Relaxed crystal structures

Hg3OCl4 (P213), relaxed in r2SCAN:
{"group": "P2_13", "cell": {"a": 9.316}, "sites": [["Hg", "12b", 0.0174, 0.268, 0.4288], ["O", "4a", 0.9296, 0.9296, 0.9296], ["Cl", "4a", 0.321, 0.321, 0.321], ["Cl", "12b", 0.0566, 0.5862, 0.2236]]}

NaHg2O2I (P6222), relaxed in r2SCAN:
{"group": "P6_222", "cell": {"a": 6.692, "c": 10.118}, "sites": [["Na", "3a", 0, 0, 0], ["Hg", "6f", 0.5, 0, 0.167], ["O", "6j", 0.1497, 0.2994, 0.5], ["I", "3d", 0.5, 0, 0.5]]}

Hg5O4Cl2 (Ibam), relaxed in r2SCAN:
{"group": "Ibam", "cell": {"a": 6.153, "b": 11.783, "c": 11.668}, "sites": [["Hg", "4a", 0, 0, 0.25], ["Hg", "8g", 0, 0.3431, 0.25], ["Hg", "8j", 0.2135, 0.1418, 0], ["O", "16k", 0.2003, 0.1458, 0.1767], ["Cl", "8j", 0.2307, 0.3933, 0]]}

Hg2OI (C2/c), relaxed in r2SCAN:
{"group": "C2/c", "cell": {"a": 17.739, "b": 7.038, "c": 6.835, "beta": 101.56}, "sites": [["Hg", "8f", 0.0739, 0.1625, 0.2772], ["Hg", "8f", 0.2467, 0.0976, 0.7203], ["O", "8f", 0.1972, 0.1445, 0.3369], ["I", "8f", 0.1136, 0.3313, 0.8258]]}
